Relaxed structures: Im-3m Ta(111) on Fd-3m Ge(111)

3 cells of Ta(111) on 4 of Ge(111), with [11-2] along [10-1]; the film is strained by −0.8% and −0.8% in the plane and +1.0% along its normal. The learned potential PET-MAD placed the film on the substrate, for up to three pairs of terminations. DFT then relaxed up to 6 Å on each side of the interface, with the rest of the substrate held and the rest of the film rigid, and the same atoms of each slab alone.

The interface (Ge56H4Ta39), relaxed in r2SCAN+rVV10:
99
Lattice="8.0016 0 0 -4.0008 6.9296 0 0 0 48" pbc="T T F"
H 2.011 1.156 6.783
H 6.012 1.156 6.783
H 0.01 4.621 6.783
H 4.011 4.621 6.783
Ge 2.009 1.157 8.325
Ge 6.01 1.157 8.325
Ge 0.009 4.622 8.325
Ge 4.01 4.622 8.325
Ge 0.008 2.312 9.104
Ge 4.009 2.312 9.104
Ge -1.992 5.776 9.104
Ge 2.008 5.776 9.104
Ge 0.007 2.311 11.549
Ge 4.008 2.311 11.549
Ge -1.993 5.775 11.549
Ge 2.008 5.775 11.549
Ge 0.007 0.001 12.371
Ge 4.008 0.001 12.371
Ge -1.993 3.465 12.371
Ge 2.007 3.465 12.371
Ge 0 0 14.82
Ge 4.001 0 14.82
Ge -2 3.465 14.82
Ge 2 3.465 14.82
Ge 2 1.155 15.637
Ge 6.001 1.155 15.637
Ge 0 4.62 15.637
Ge 4.001 4.62 15.637
Ge 2 1.155 18.087
Ge 6.001 1.155 18.087
Ge 0 4.62 18.087
Ge 4.001 4.62 18.087
Ge 0 2.31 18.904
Ge 4.001 2.31 18.904
Ge -2 5.775 18.904
Ge 2 5.775 18.904
Ge 0 2.31 21.354
Ge 4.001 2.31 21.354
Ge -2 5.775 21.354
Ge 2 5.775 21.354
Ge 0 0 22.17
Ge 4.001 0 22.17
Ge -2 3.465 22.17
Ge 2 3.465 22.17
Ge 3.957 0.023 24.597
Ge 2.038 3.504 24.602
Ge 4.003 6.887 24.644
Ge 5.878 3.437 24.669
Ge -0.053 4.602 25.233
Ge 5.991 1.094 25.432
Ge 1.97 1.217 25.428
Ge 3.939 4.642 25.709
Ge 0.187 4.646 27.612
Ge 6.704 1.023 27.799
Ge 2.715 1.351 27.774
Ge 3.997 4.636 28.334
Ge -1.79 3.292 28.592
Ge -1.785 6.004 28.557
Ge 1.321 2.426 29.45
Ge 1.337 6.814 29.456
Ta 0.111 0.003 29.928
Ta 4.114 2.303 29.895
Ta 0.068 4.624 30.123
Ta 2.764 4.613 30.845
Ta 2.807 0.054 30.988
Ta -1.188 2.25 30.977
Ta -2.565 4.603 31.784
Ta 1.489 2.301 32.027
Ta 1.493 6.928 32.037
Ta 4.153 2.328 32.849
Ta 0.135 4.622 32.913
Ta -3.843 6.905 32.854
Ta 2.801 0.001 33.835
Ta -1.191 2.282 33.837
Ta 2.824 4.603 33.825
Ta 1.488 2.309 34.826
Ta -2.539 4.601 34.778
Ta 1.487 6.917 34.834
Ta 4.14 2.29 35.75
Ta 0.139 4.6 35.75
Ta -3.862 6.91 35.75
Ta -1.195 2.29 36.709
Ta 2.806 4.6 36.709
Ta -1.195 6.91 36.709
Ta 1.472 2.29 37.681
Ta -2.529 4.6 37.681
Ta 1.472 6.91 37.681
Ta 4.14 2.292 38.589
Ta 0.139 4.602 38.589
Ta -3.861 6.912 38.589
Ta -1.194 2.291 39.701
Ta 2.807 4.601 39.701
Ta -1.193 6.91 39.701
Ta 1.472 2.29 40.455
Ta -2.529 4.6 40.455
Ta 1.472 6.91 40.455
Ta 4.136 2.294 41.213
Ta 0.135 4.604 41.213
Ta -3.866 6.914 41.213

The strained slab of Im-3m Ta(111) alone (Ta39), relaxed in r2SCAN+rVV10:
39
Lattice="8.0016 0 0 -4.0008 6.9296 0 0 0 24" pbc="T T F"
Ta 4.148 2.286 6.548
Ta 0.147 4.596 6.548
Ta -3.854 6.906 6.548
Ta -1.192 2.278 7.289
Ta 2.809 4.588 7.289
Ta -1.192 6.898 7.289
Ta 1.467 2.265 8.068
Ta -2.533 4.574 8.068
Ta 1.468 6.884 8.068
Ta 4.147 2.286 9.17
Ta 0.146 4.596 9.17
Ta -3.855 6.906 9.17
Ta -1.187 2.288 10.079
Ta 2.814 4.598 10.079
Ta -1.187 6.908 10.079
Ta 1.491 2.306 11.018
Ta -2.51 4.616 11.018
Ta 1.491 6.926 11.018
Ta 4.16 2.308 11.994
Ta 0.159 4.618 11.994
Ta -3.842 6.928 11.994
Ta -1.175 2.309 12.953
Ta 2.826 4.619 12.953
Ta -1.175 6.929 12.953
Ta 1.492 2.309 13.925
Ta -2.509 4.619 13.925
Ta 1.492 6.929 13.925
Ta 0.159 0.001 14.833
Ta 4.16 2.311 14.833
Ta 0.159 4.621 14.833
Ta 2.827 -0.001 15.946
Ta -1.174 2.309 15.946
Ta 2.827 4.619 15.946
Ta 1.492 2.309 16.699
Ta -2.509 4.619 16.699
Ta 1.492 6.928 16.699
Ta 0.155 0.003 17.457
Ta 4.155 2.313 17.457
Ta 0.155 4.623 17.457
